Relaxed structures from a DFT study of these cases:
- tetrakis(dimethylamido)hafnium adsorbed on a full inhibitor layer of bis(dimethylamino)dimethylsilane (bound by SiMe2(NMe2)2 + H* → SiC4H12N* + C2H7N; 1.4 per nm²) on Cu2O(100) with 5.6 bridging OH per nm² (a model of copper's native oxide)
- the reaction O-H* + Hf(NMe2)4 → O-Hf(NMe2)3* + HNMe2 (Hf(NMe2)4 = tetrakis(dimethylamido)hafnium) at a full inhibitor layer of bis(dimethylamino)dimethylsilane (bound by SiMe2(NMe2)2 + H* → SiC4H12N* + C2H7N; 1.4 per nm²) on Cu2O(100) with 5.6 bridging OH per nm² (a model of copper's native oxide)
- the reaction O-[C4H12NSi]* + Hf(NMe2)4 → O-Hf(NMe2)3* + [C4H12NSi]NMe2 (Hf(NMe2)4 = tetrakis(dimethylamido)hafnium) at a full inhibitor layer of bis(dimethylamino)dimethylsilane (bound by SiMe2(NMe2)2 + H* → SiC4H12N* + C2H7N; 1.4 per nm²) on Cu2O(100) with 5.6 bridging OH per nm² (a model of copper's native oxide)
- the reaction Hf(NMe2)4 → Hf(NMe2)3* + NMe2* (Hf(NMe2)4 = tetrakis(dimethylamido)hafnium) at a full inhibitor layer of bis(dimethylamino)dimethylsilane (bound by SiMe2(NMe2)2 + H* → SiC4H12N* + C2H7N; 1.4 per nm²) on Cu2O(100) with 5.6 bridging OH per nm² (a model of copper's native oxide)
- tetrakis(dimethylamido)hafnium adsorbed on a full inhibitor layer of bis(dimethylamino)dimethylsilane (bound by SiMe2(NMe2)2 + H* → SiC4H12N* + C2H7N; 1.4 per nm²), less one molecule per cell, on Cu2O(100) with 5.6 bridging OH per nm² (a model of copper's native oxide)
- the reaction O-H* + Hf(NMe2)4 → O-Hf(NMe2)3* + HNMe2 (Hf(NMe2)4 = tetrakis(dimethylamido)hafnium) at a full inhibitor layer of bis(dimethylamino)dimethylsilane (bound by SiMe2(NMe2)2 + H* → SiC4H12N* + C2H7N; 1.4 per nm²), less one molecule per cell, on Cu2O(100) with 5.6 bridging OH per nm² (a model of copper's native oxide)
- the reaction Hf(NMe2)4 → Hf(NMe2)3* + NMe2* (Hf(NMe2)4 = tetrakis(dimethylamido)hafnium) at a full inhibitor layer of bis(dimethylamino)dimethylsilane (bound by SiMe2(NMe2)2 + H* → SiC4H12N* + C2H7N; 1.4 per nm²), less one molecule per cell, on Cu2O(100) with 5.6 bridging OH per nm² (a model of copper's native oxide)
- the reaction O-[C4H12NSi]* + Hf(NMe2)4 → O-Hf(NMe2)3* + [C4H12NSi]NMe2 (Hf(NMe2)4 = tetrakis(dimethylamido)hafnium) at a full inhibitor layer of bis(dimethylamino)dimethylsilane (bound by SiMe2(NMe2)2 + H* → SiC4H12N* + C2H7N; 1.4 per nm²), less one molecule per cell, on Cu2O(100) with 5.6 bridging OH per nm² (a model of copper's native oxide)

They can include metastable forms and reference structures, such as a clean host or a free molecule. Learned potentials proposed many of the starting structures, and made any amorphous part.

A slab (C10Cu64H44HfN4O40Si), relaxed in r2SCAN+rVV10 with the first 56 atoms held:
164
Lattice="11.9648 0 0 0 11.9648 0 0 0 27.5" pbc="T T F"
H 2.984 0.804 6.008
H 8.967 0.816 6.012
H 5.975 3.802 6.002
H 11.955 3.81 6.005
H 2.991 6.791 6.003
H 8.97 6.787 6
H 5.982 9.79 6.003
H 11.963 9.783 6.015
O 5.976 2.989 6.521
O 11.957 2.994 6.521
O 2.989 5.976 6.522
O 8.971 5.975 6.521
O 5.98 8.975 6.521
O 11.962 8.967 6.53
O 2.984 11.954 6.526
O 8.966 11.963 6.525
Cu 1.565 0.014 7.71
Cu 4.402 0.014 7.711
Cu 7.549 0.019 7.711
Cu 10.384 0.017 7.71
Cu 1.411 3.013 7.706
Cu 4.558 3.011 7.706
Cu 7.394 3.013 7.707
Cu 10.54 3.014 7.707
Cu 1.57 6.001 7.706
Cu 4.406 5.999 7.708
Cu 7.552 5.999 7.706
Cu 10.388 6.001 7.708
Cu 1.416 8.988 7.714
Cu 4.563 8.997 7.706
Cu 7.397 8.995 7.708
Cu 10.542 8.988 7.713
O 5.975 0.001 8.656
O 2.984 2.989 8.651
O 8.967 2.991 8.653
O 5.98 5.982 8.652
O 11.962 5.983 8.652
O 2.992 8.972 8.655
O 8.968 8.971 8.656
O 11.957 11.963 8.655
Cu 2.983 1.487 9.713
Cu 5.978 1.505 9.71
Cu 8.969 1.488 9.714
Cu 11.959 1.503 9.708
Cu 2.985 4.491 9.708
Cu 5.98 4.481 9.716
Cu 8.97 4.493 9.71
Cu 11.96 4.482 9.714
Cu 2.989 7.469 9.715
Cu 5.978 7.486 9.708
Cu 8.969 7.469 9.718
Cu 11.961 7.485 9.71
Cu 2.986 10.476 9.71
Cu 5.977 10.463 9.717
Cu 8.969 10.476 9.71
Cu 11.958 10.46 9.715
O 8.974 0 10.789
O 5.999 2.989 10.796
O 11.898 2.987 10.792
O 3.02 5.979 10.781
O 8.989 5.98 10.79
O 0.038 8.969 10.792
O 5.924 8.968 10.789
O 2.98 11.962 10.791
Cu 1.437 2.964 11.85
Cu 4.475 2.957 11.829
Cu 10.492 5.944 11.85
Cu 7.442 8.976 11.822
Cu 10.48 8.982 11.818
Cu 1.498 0.013 11.874
Cu 10.461 0.019 11.868
Cu 7.471 3.02 11.905
Cu 10.422 3.012 11.9
Cu 1.538 5.931 11.855
Cu 4.509 5.964 11.855
Cu 7.509 5.967 11.875
Cu 1.504 8.988 11.903
Cu 4.458 8.99 11.904
Cu 4.471 11.937 11.864
Cu 7.477 11.957 11.853
O 11.962 0.023 12.932
O 2.96 2.949 12.877
O 0.039 5.875 12.899
O 6.003 5.926 12.924
O 8.962 9.017 12.852
O 5.98 11.908 12.914
O 8.946 3.081 13.006
O 2.98 9.024 13.002
Cu 5.93 1.537 13.824
Cu 3.031 4.531 13.814
Cu 8.983 7.464 13.833
Cu 11.911 7.494 13.753
Cu 6.023 10.323 13.847
Cu 11.892 10.399 13.839
Cu 8.926 10.572 13.835
Cu 2.973 1.409 13.883
Cu 8.91 1.476 13.899
Cu 11.884 1.564 13.919
Cu 11.9 4.33 13.89
Cu 5.908 4.353 13.862
Cu 3.062 7.411 13.873
Cu 6.032 7.493 13.869
Cu 9.084 4.656 13.958
Cu 3.024 10.588 13.97
O 11.782 8.916 14.912
O 8.839 0.016 15.038
O 5.842 2.933 14.995
O 3.065 5.951 15.011
O 2.929 0.05 15.131
O 11.777 2.954 15.13
O 9.059 6.116 15.091
O 6.058 8.908 15.051
H 3.897 5.906 15.502
H 6.912 8.903 15.504
H 9.621 0.02 15.603
H 9.871 6.312 15.599
H 0.603 2.953 15.682
H 3.683 0.161 15.752
H 0.859 6.13 16.192
H 6.632 11.864 16.368
H 2.598 2.465 16.476
H 2.092 4.169 16.507
Si 11.849 8.75 16.543
H 2.271 8.086 16.607
H 7.606 4.572 16.698
H 2.074 9.832 16.725
H 5.425 10.611 16.69
Hf 5.382 2.548 16.863
H 11.543 5.119 16.873
H 9.795 10.09 16.932
C 0.13 6.059 17.003
N 11.175 7.193 16.973
H 11.268 11.072 17.021
C 2.559 3.371 17.104
C 1.667 8.875 17.065
C 5.869 11.534 17.085
N 4.86 0.602 17.296
C 10.824 10.11 17.301
H 8.946 3.634 17.366
N 3.888 3.746 17.546
C 7.942 4.031 17.588
H 3.437 5.789 17.866
H 9.443 7.891 17.949
N 7.015 2.982 17.956
H 1.894 3.145 17.954
H 0.686 5.994 17.951
H 9.661 6.143 17.97
C 10.186 7.099 18.039
H 3.371 11.223 17.976
H 6.385 11.28 18.025
H 1.793 8.812 18.15
C 3.88 0.182 18.284
H 3.119 0.952 18.427
H 8.046 4.763 18.403
C 3.87 4.92 18.388
H 10.797 10.067 18.392
H 4.883 5.177 18.7
H 8.426 1.764 18.958
H 10.637 7.157 19.043
C 7.451 2.246 19.123
H 3.265 4.76 19.293
H 4.35 11.948 19.259
H 6.731 1.463 19.379
H 7.553 2.905 19.996

A slab (C12Cu64H51HfN5O40Si), relaxed in r2SCAN+rVV10 with the first 56 atoms held:
174
Lattice="11.9648 0 0 0 11.9648 0 0 0 27.5" pbc="T T F"
H 2.984 0.804 6.008
H 8.967 0.816 6.012
H 5.975 3.802 6.002
H 11.955 3.81 6.005
H 2.991 6.791 6.003
H 8.97 6.787 6
H 5.982 9.79 6.003
H 11.963 9.783 6.015
O 5.976 2.989 6.521
O 11.957 2.994 6.521
O 2.989 5.976 6.522
O 8.971 5.975 6.521
O 5.98 8.975 6.521
O 11.962 8.967 6.53
O 2.984 11.954 6.526
O 8.966 11.963 6.525
Cu 1.565 0.014 7.71
Cu 4.402 0.014 7.711
Cu 7.549 0.019 7.711
Cu 10.384 0.017 7.71
Cu 1.411 3.013 7.706
Cu 4.558 3.011 7.706
Cu 7.394 3.013 7.707
Cu 10.54 3.014 7.707
Cu 1.57 6.001 7.706
Cu 4.406 5.999 7.708
Cu 7.552 5.999 7.706
Cu 10.388 6.001 7.708
Cu 1.416 8.988 7.714
Cu 4.563 8.997 7.706
Cu 7.397 8.995 7.708
Cu 10.542 8.988 7.713
O 5.975 0.001 8.656
O 2.984 2.989 8.651
O 8.967 2.991 8.653
O 5.98 5.982 8.652
O 11.962 5.983 8.652
O 2.992 8.972 8.655
O 8.968 8.971 8.656
O 11.957 11.963 8.655
Cu 2.983 1.487 9.713
Cu 5.978 1.505 9.71
Cu 8.969 1.488 9.714
Cu 11.959 1.503 9.708
Cu 2.985 4.491 9.708
Cu 5.98 4.481 9.716
Cu 8.97 4.493 9.71
Cu 11.96 4.482 9.714
Cu 2.989 7.469 9.715
Cu 5.978 7.486 9.708
Cu 8.969 7.469 9.718
Cu 11.961 7.485 9.71
Cu 2.986 10.476 9.71
Cu 5.977 10.463 9.717
Cu 8.969 10.476 9.71
Cu 11.958 10.46 9.715
O 2.99 -0.001 10.785
O 9.056 0 10.786
O 6.011 2.987 10.801
O 11.932 2.988 10.797
O 3.071 5.981 10.782
O 8.85 5.98 10.799
O 0.024 8.97 10.791
O 5.913 8.964 10.779
Cu 4.506 0.026 11.824
Cu 7.553 0.005 11.838
Cu 4.485 2.97 11.814
Cu 1.528 5.985 11.768
Cu 10.407 5.991 11.78
Cu 7.424 8.982 11.813
Cu 10.461 8.985 11.812
Cu 1.538 0.02 11.9
Cu 10.549 0.021 11.868
Cu 1.478 2.984 11.855
Cu 7.499 2.999 11.875
Cu 10.433 3.034 11.876
Cu 4.503 5.882 11.932
Cu 1.497 9.049 11.891
Cu 4.452 9.012 11.89
Cu 7.424 5.87 11.98
O 11.962 5.982 12.768
O 8.937 9.034 12.841
O 3.004 3.014 12.894
O 6.027 11.939 12.852
O 0.061 0.015 12.982
O 8.953 3.098 12.988
O 2.98 9.12 12.979
O 5.933 5.736 13.073
Cu 11.91 7.548 13.729
Cu 11.909 4.446 13.781
Cu 2.854 4.604 13.805
Cu 6.033 7.445 13.799
Cu 2.794 7.507 13.819
Cu 9.004 7.473 13.802
Cu 6.034 10.356 13.792
Cu 9.091 10.584 13.816
Cu 3.2 1.488 13.891
Cu 9.102 1.476 13.85
Cu 11.916 1.615 13.872
Cu 9.175 4.675 13.913
Cu 11.907 10.383 13.879
Cu 6.267 1.371 14.002
Cu 3.212 10.662 13.957
Cu 5.527 5.172 14.797
O 2.565 6.05 14.933
O 6.081 8.904 14.942
O 9.248 0.029 15.003
O 11.769 3.066 15.009
O 9.17 6.126 15.042
O 11.771 8.908 14.968
O 3.324 0.124 15.102
H 6.913 3.362 15.089
H 10.135 0.022 15.386
O 6.542 2.527 15.419
H 6.935 8.892 15.394
H 4.17 0.193 15.626
H 0.554 3.082 15.615
H 3.271 6.076 15.593
H 9.971 6.355 15.563
H 2.647 3.395 16.053
H 7.384 0.306 16.338
H 0.776 6.024 16.377
H 6.564 10.719 16.482
H 7.681 4.772 16.6
Si 11.791 8.709 16.596
N 5.543 4.851 16.672
H 2.205 8.023 16.69
H 7.035 6.395 16.767
H 1.723 2.137 16.905
H 2.024 9.759 16.911
C 6.669 11.713 16.942
N 5.38 0.421 17.028
C 2.358 3.029 17.048
H 11.392 5.077 17.016
N 11.069 7.157 16.991
H 9.778 10.145 16.959
C 6.882 5.351 17.068
C 11.96 6.008 17.14
Hf 5.453 2.547 17.224
H 4.657 6.731 17.191
C 1.594 8.788 17.176
H 11.291 11.03 17.18
H 3.555 5.32 17.268
C 4.578 5.66 17.435
C 10.789 10.075 17.372
H 4.422 10.538 17.407
H 1.742 3.811 17.524
H 8.309 2.088 17.609
H 3.473 0.004 17.824
N 3.521 2.71 17.831
H 9.252 7.893 17.768
C 4.481 11.555 17.822
H 9.46 6.146 17.879
H 7.113 11.558 17.941
C 9.98 7.105 17.962
H 0.476 5.978 18.132
H 7.002 5.286 18.158
H 1.685 8.661 18.258
H 4.766 5.565 18.514
H 10.708 9.966 18.456
C 8.112 2.475 18.613
H 8.715 3.388 18.74
N 6.699 2.749 18.804
H 4.823 11.455 18.867
H 10.335 7.206 18.999
H 2.391 1.517 19.165
C 3.155 2.308 19.176
H 8.483 1.731 19.332
H 4.017 1.91 19.718
H 2.748 3.152 19.754
C 6.435 3.282 20.121
H 5.388 3.571 20.229
H 7.044 4.178 20.317
H 6.669 2.554 20.913

A slab (C12Cu64H51HfN5O40Si), relaxed in r2SCAN+rVV10 with the first 56 atoms held:
174
Lattice="11.9648 0 0 0 11.9648 0 0 0 27.5" pbc="T T F"
H 2.984 0.804 6.008
H 8.967 0.816 6.012
H 5.975 3.802 6.002
H 11.955 3.81 6.005
H 2.991 6.791 6.003
H 8.97 6.787 6
H 5.982 9.79 6.003
H 11.963 9.783 6.015
O 5.976 2.989 6.521
O 11.957 2.994 6.521
O 2.989 5.976 6.522
O 8.971 5.975 6.521
O 5.98 8.975 6.521
O 11.962 8.967 6.53
O 2.984 11.954 6.526
O 8.966 11.963 6.525
Cu 1.565 0.014 7.71
Cu 4.402 0.014 7.711
Cu 7.549 0.019 7.711
Cu 10.384 0.017 7.71
Cu 1.411 3.013 7.706
Cu 4.558 3.011 7.706
Cu 7.394 3.013 7.707
Cu 10.54 3.014 7.707
Cu 1.57 6.001 7.706
Cu 4.406 5.999 7.708
Cu 7.552 5.999 7.706
Cu 10.388 6.001 7.708
Cu 1.416 8.988 7.714
Cu 4.563 8.997 7.706
Cu 7.397 8.995 7.708
Cu 10.542 8.988 7.713
O 5.975 0.001 8.656
O 2.984 2.989 8.651
O 8.967 2.991 8.653
O 5.98 5.982 8.652
O 11.962 5.983 8.652
O 2.992 8.972 8.655
O 8.968 8.971 8.656
O 11.957 11.963 8.655
Cu 2.983 1.487 9.713
Cu 5.978 1.505 9.71
Cu 8.969 1.488 9.714
Cu 11.959 1.503 9.708
Cu 2.985 4.491 9.708
Cu 5.98 4.481 9.716
Cu 8.97 4.493 9.71
Cu 11.96 4.482 9.714
Cu 2.989 7.469 9.715
Cu 5.978 7.486 9.708
Cu 8.969 7.469 9.718
Cu 11.961 7.485 9.71
Cu 2.986 10.476 9.71
Cu 5.977 10.463 9.717
Cu 8.969 10.476 9.71
Cu 11.958 10.46 9.715
O 9.046 0.001 10.786
O 6.026 2.989 10.799
O 11.896 2.988 10.795
O 3.095 5.98 10.784
O 8.864 5.981 10.8
O 0.056 8.97 10.791
O 5.922 8.965 10.78
O 2.939 11.962 10.782
Cu 4.462 0.008 11.803
Cu 7.532 0.017 11.82
Cu 1.453 2.975 11.833
Cu 4.497 2.958 11.806
Cu 1.552 5.969 11.772
Cu 10.423 5.982 11.778
Cu 7.44 8.996 11.809
Cu 10.494 9.001 11.809
Cu 1.493 0.017 11.91
Cu 10.518 0.023 11.89
Cu 7.501 2.999 11.889
Cu 10.413 3.03 11.897
Cu 1.521 9.028 11.904
Cu 4.47 9 11.907
Cu 4.519 5.917 11.951
Cu 7.442 5.917 11.984
O 2.992 2.985 12.847
O 0.014 5.953 12.764
O 8.965 9.073 12.825
O 5.993 11.95 12.808
O 0.023 0.017 13.005
O 8.941 3.099 13.022
O 2.999 9.079 13.003
O 5.962 5.841 13.088
Cu 11.946 7.524 13.718
Cu 11.916 4.422 13.789
Cu 2.856 4.549 13.792
Cu 2.847 7.448 13.825
Cu 9.06 7.518 13.791
Cu 6.097 7.571 13.783
Cu 6.053 10.391 13.782
Cu 9.036 10.611 13.829
Cu 6.1 1.424 13.927
Cu 3.109 1.454 13.851
Cu 9.031 1.48 13.895
Cu 11.894 1.61 13.906
Cu 9.191 4.685 13.927
Cu 11.915 10.377 13.888
Cu 3.162 10.63 13.979
Cu 5.753 5.371 14.864
O 2.679 5.982 14.947
O 11.776 3.06 15.044
H 6.693 3.431 14.98
O 9.231 6.164 15.02
O 11.819 8.885 14.956
O 6.159 8.987 14.983
O 9.076 0.032 15.054
O 3.174 0.112 15.09
O 6.301 2.611 15.332
H 7.033 9 15.395
H 9.922 0.026 15.519
H 3.447 5.986 15.536
H 0.583 3.082 15.622
H 10.02 6.378 15.565
H 3.952 0.284 15.724
H 6.897 0.264 16.145
H 2.577 2.452 16.184
H 0.831 6.034 16.3
Si 11.865 8.706 16.586
H 5.944 10.795 16.556
H 7.895 4.843 16.686
N 5.774 5.06 16.733
H 2.273 8.011 16.661
H 2.103 9.756 16.834
H 1.829 3.903 16.911
H 7.354 6.496 16.909
C 6.2 11.814 16.877
N 5.001 0.672 17.017
H 11.483 5.078 17
N 11.153 7.157 17.005
H 9.839 10.109 16.964
C 2.339 2.95 17.135
C 0.088 6.01 17.1
H 4.986 7.012 17.129
C 1.676 8.794 17.136
H 11.34 11.033 17.108
Hf 5.41 2.781 17.225
C 7.131 5.454 17.169
H 8.339 2.624 17.299
H 3.812 5.669 17.29
C 4.851 5.967 17.441
C 10.861 10.078 17.351
H 1.62 2.303 17.665
H 3.961 10.962 17.786
H 6.746 11.727 17.834
N 3.536 3.168 17.911
H 9.387 7.883 17.903
C 4.151 0.051 18.033
H 9.615 6.136 17.997
C 10.132 7.1 18.045
H 3.188 0.559 18.098
H 0.621 5.975 18.064
H 1.786 8.698 18.22
H 7.221 5.34 18.258
C 8.176 2.534 18.378
H 10.813 10.008 18.44
H 5.033 5.926 18.525
H 8.594 1.565 18.686
N 6.764 2.625 18.714
H 8.763 3.324 18.87
H 4.616 0.064 19.033
H 2.641 4.633 19.148
H 10.553 7.199 19.058
C 3.226 3.703 19.219
H 2.638 2.991 19.818
H 4.136 3.939 19.775
C 6.528 2.345 20.114
H 5.46 2.297 20.332
H 6.966 1.379 20.406
H 6.972 3.115 20.763

A slab (C12Cu64H51HfN5O40Si), relaxed in r2SCAN+rVV10 with the first 56 atoms held:
174
Lattice="11.9648 0 0 0 11.9648 0 0 0 27.5" pbc="T T F"
H 2.984 0.804 6.008
H 8.967 0.816 6.012
H 5.975 3.802 6.002
H 11.955 3.81 6.005
H 2.991 6.791 6.003
H 8.97 6.787 6
H 5.982 9.79 6.003
H 11.963 9.783 6.015
O 5.976 2.989 6.521
O 11.957 2.994 6.521
O 2.989 5.976 6.522
O 8.971 5.975 6.521
O 5.98 8.975 6.521
O 11.962 8.967 6.53
O 2.984 11.954 6.526
O 8.966 11.963 6.525
Cu 1.565 0.014 7.71
Cu 4.402 0.014 7.711
Cu 7.549 0.019 7.711
Cu 10.384 0.017 7.71
Cu 1.411 3.013 7.706
Cu 4.558 3.011 7.706
Cu 7.394 3.013 7.707
Cu 10.54 3.014 7.707
Cu 1.57 6.001 7.706
Cu 4.406 5.999 7.708
Cu 7.552 5.999 7.706
Cu 10.388 6.001 7.708
Cu 1.416 8.988 7.714
Cu 4.563 8.997 7.706
Cu 7.397 8.995 7.708
Cu 10.542 8.988 7.713
O 5.975 0.001 8.656
O 2.984 2.989 8.651
O 8.967 2.991 8.653
O 5.98 5.982 8.652
O 11.962 5.983 8.652
O 2.992 8.972 8.655
O 8.968 8.971 8.656
O 11.957 11.963 8.655
Cu 2.983 1.487 9.713
Cu 5.978 1.505 9.71
Cu 8.969 1.488 9.714
Cu 11.959 1.503 9.708
Cu 2.985 4.491 9.708
Cu 5.98 4.481 9.716
Cu 8.97 4.493 9.71
Cu 11.96 4.482 9.714
Cu 2.989 7.469 9.715
Cu 5.978 7.486 9.708
Cu 8.969 7.469 9.718
Cu 11.961 7.485 9.71
Cu 2.986 10.476 9.71
Cu 5.977 10.463 9.717
Cu 8.969 10.476 9.71
Cu 11.958 10.46 9.715
O 6.042 2.991 10.788
O 11.909 2.992 10.767
O 2.86 5.976 10.783
O 9.013 5.973 10.802
O 0.018 8.975 10.805
O 6.045 8.969 10.785
O 2.879 11.96 10.789
O 9.027 11.963 10.797
Cu 4.418 0 11.794
Cu 7.479 0.009 11.791
Cu 1.461 2.95 11.787
Cu 4.505 2.955 11.798
Cu 4.394 5.942 11.791
Cu 7.46 5.926 11.795
Cu 4.529 8.965 11.825
Cu 7.532 2.977 11.875
Cu 10.47 2.987 11.89
Cu 1.395 6.141 11.898
Cu 10.453 6.146 11.947
Cu 7.552 8.935 11.852
Cu 1.51 8.996 11.898
Cu 10.492 8.957 11.883
Cu 1.425 11.864 11.926
Cu 10.456 11.842 11.96
O 5.947 0.039 12.811
O 2.973 2.906 12.812
O 5.919 5.887 12.809
O 3.054 8.966 12.915
O 9.015 2.963 12.989
O 11.919 6.336 13.046
O 9.023 8.895 12.979
O 11.931 11.771 13.059
Cu 0.109 1.513 13.736
Cu 0.103 4.593 13.661
Cu 5.938 7.482 13.734
Cu 5.935 10.404 13.728
Cu 3.049 1.38 13.827
Cu 5.885 1.585 13.816
Cu 5.86 4.342 13.815
Cu 2.967 4.476 13.753
Cu 8.641 7.255 13.78
Cu 3.029 7.354 13.807
Cu 8.679 10.53 13.779
Cu 8.688 1.387 13.868
Cu 8.668 4.491 13.93
Cu 3.106 10.518 13.907
Cu 0.364 7.84 14.101
Cu 0.38 10.352 14.181
O 0.099 3.077 14.734
O 2.978 5.877 14.949
O 5.939 8.945 14.878
O 8.219 5.902 15.021
O 8.31 11.919 14.974
O 3.153 0.008 15.054
O 5.774 2.963 15.06
H 0.889 3.098 15.29
H 3.807 5.842 15.443
H 6.756 8.968 15.391
H 4.008 0.036 15.504
H 10.971 5.697 15.512
H 10.16 9.048 15.528
O 0.58 9.065 15.498
H 6.586 2.972 15.582
H 11.094 0.789 15.718
H 8.928 11.912 15.712
H 8.693 5.932 15.866
H 0.507 6.479 16.02
H 8.632 8.263 15.962
H 4.274 7.992 16.202
H 10.615 11.136 16.244
H 1.507 1.537 16.447
C 11.519 6.083 16.379
C 9.566 8.669 16.36
C 11.101 0.094 16.579
H 2.66 7.494 16.711
H 4.972 10.403 16.697
H 11.746 5.221 17.01
C 3.526 8.098 17.001
H 9.309 9.509 17.01
N 0.465 11.77 17.047
N 3.146 9.474 17.202
Si 10.492 7.339 17.276
Hf 1.158 9.869 17.326
H 10.477 0.56 17.366
C 1.2 1.008 17.36
C 4.268 10.312 17.54
H 3.928 11.311 17.825
H 2.108 0.765 17.915
H 3.957 7.654 17.92
H 0.601 1.699 17.974
N 9.252 6.434 18.081
H 7.143 6.455 18.104
H 7.895 8.053 18.169
H 8.555 4.463 18.311
H 10.312 4.618 18.28
H 1.201 6.753 18.351
N 11.632 8.229 18.373
H 4.842 9.906 18.389
C 7.991 7.023 18.508
C 9.397 5.093 18.625
H 10.293 9.769 18.991
C 0.567 7.274 19.068
C 10.843 8.93 19.419
N 1.535 10.455 19.357
H 11.957 11.877 19.52
H 11.956 6.526 19.629
H 7.9 7.021 19.603
H 9.406 5.102 19.724
H 3.132 9.131 19.712
H 1.198 7.819 19.769
H 10.13 8.244 19.893
C 0.815 11.462 20.105
H 11.522 9.321 20.171
C 2.555 9.905 20.222
H 1.472 0.333 20.403
H 3.264 10.676 20.568
H 0.392 11.069 21.048
H 2.129 9.457 21.141

A slab (C6Cu64H33HfN3O40), relaxed in r2SCAN+rVV10 with the first 56 atoms held:
147
Lattice="11.9648 0 0 0 11.9648 0 0 0 27.5" pbc="T T F"
H 2.984 0.804 6.008
H 8.967 0.816 6.012
H 5.975 3.802 6.002
H 11.955 3.81 6.005
H 2.991 6.791 6.003
H 8.97 6.787 6
H 5.982 9.79 6.003
H 11.963 9.783 6.015
O 5.976 2.989 6.521
O 11.957 2.994 6.521
O 2.989 5.976 6.522
O 8.971 5.975 6.521
O 5.98 8.975 6.521
O 11.962 8.967 6.53
O 2.984 11.954 6.526
O 8.966 11.963 6.525
Cu 1.565 0.014 7.71
Cu 4.402 0.014 7.711
Cu 7.549 0.019 7.711
Cu 10.384 0.017 7.71
Cu 1.411 3.013 7.706
Cu 4.558 3.011 7.706
Cu 7.394 3.013 7.707
Cu 10.54 3.014 7.707
Cu 1.57 6.001 7.706
Cu 4.406 5.999 7.708
Cu 7.552 5.999 7.706
Cu 10.388 6.001 7.708
Cu 1.416 8.988 7.714
Cu 4.563 8.997 7.706
Cu 7.397 8.995 7.708
Cu 10.542 8.988 7.713
O 5.975 0.001 8.656
O 2.984 2.989 8.651
O 8.967 2.991 8.653
O 5.98 5.982 8.652
O 11.962 5.983 8.652
O 2.992 8.972 8.655
O 8.968 8.971 8.656
O 11.957 11.963 8.655
Cu 2.983 1.487 9.713
Cu 5.978 1.505 9.71
Cu 8.969 1.488 9.714
Cu 11.959 1.503 9.708
Cu 2.985 4.491 9.708
Cu 5.98 4.481 9.716
Cu 8.97 4.493 9.71
Cu 11.96 4.482 9.714
Cu 2.989 7.469 9.715
Cu 5.978 7.486 9.708
Cu 8.969 7.469 9.718
Cu 11.961 7.485 9.71
Cu 2.986 10.476 9.71
Cu 5.977 10.463 9.717
Cu 8.969 10.476 9.71
Cu 11.958 10.46 9.715
O 6.027 2.991 10.795
O 11.95 2.992 10.788
O 3.018 5.976 10.787
O 8.974 5.976 10.79
O 5.923 8.97 10.79
O 11.949 8.971 10.79
O 2.997 11.961 10.79
O 8.958 11.962 10.792
Cu 1.497 2.983 11.837
Cu 10.476 5.98 11.85
Cu 10.43 8.979 11.83
Cu 1.504 0.016 11.859
Cu 10.456 0.022 11.857
Cu 4.528 2.968 11.857
Cu 7.507 2.96 11.894
Cu 10.479 2.97 11.893
Cu 1.528 5.993 11.859
Cu 4.51 5.964 11.862
Cu 7.495 5.969 11.877
Cu 1.465 8.974 11.879
Cu 4.44 8.971 11.881
Cu 7.417 8.966 11.855
Cu 7.475 11.949 11.878
Cu 4.482 11.956 11.873
O -0.001 0.063 12.909
O 3.008 2.949 12.888
O 0.019 6.018 12.902
O 6.002 5.961 12.942
O 8.928 8.965 12.894
O 5.978 11.95 12.944
O 8.996 2.926 12.981
O 2.949 8.966 12.96
Cu 3.065 4.516 13.84
Cu 8.988 7.382 13.83
Cu 11.863 7.594 13.834
Cu 11.884 10.43 13.809
Cu 2.994 1.397 13.872
Cu 0.062 1.636 13.857
Cu 6.009 1.555 13.893
Cu 6.023 4.383 13.883
Cu 0.07 4.461 13.862
Cu 9.034 4.518 13.891
Cu 3.05 7.373 13.869
Cu 5.932 7.54 13.879
Cu 5.925 10.376 13.888
Cu 2.963 10.541 13.904
Cu 8.936 10.524 13.868
Cu 9.014 1.364 13.952
O 3.084 5.929 15.028
O 9.003 5.968 15.031
O 11.767 9.02 14.956
O 2.937 0.001 15.087
O 6.008 2.973 15.08
O 0.11 3.055 15.052
O 5.824 8.955 15.066
O 8.912 11.896 15.1
H 0.96 3.057 15.512
H 3.919 5.929 15.514
H 6.835 2.968 15.578
H 9.814 6.022 15.553
H 6.602 8.952 15.636
H 3.747 11.957 15.611
H 9.671 11.774 15.711
H 0.715 11.947 16.414
H 1.51 7.35 16.549
H 8.561 9.371 16.464
H 11.484 1.272 16.605
H 8.058 7.67 16.618
Hf 11.368 9.381 16.849
H 2.925 8.288 17.034
C 11.885 0.361 17.069
C 8.551 8.503 17.144
N 10.844 11.324 17.274
C 1.961 7.89 17.387
N 9.902 8.157 17.546
H 9.32 0.741 17.786
N 1.087 8.946 17.863
H 0.39 0.653 18.021
H 9.479 6.125 17.965
H 7.927 8.778 18.009
H 2.17 7.153 18.176
C 9.815 11.805 18.179
H 9.047 11.044 18.33
C 9.927 7.015 18.433
H 10.955 6.777 18.711
H 2.621 10.144 18.689
C 1.662 9.682 18.967
H 10.235 0.101 19.161
H 0.988 10.479 19.293
H 9.362 7.208 19.357
H 1.851 9.028 19.83
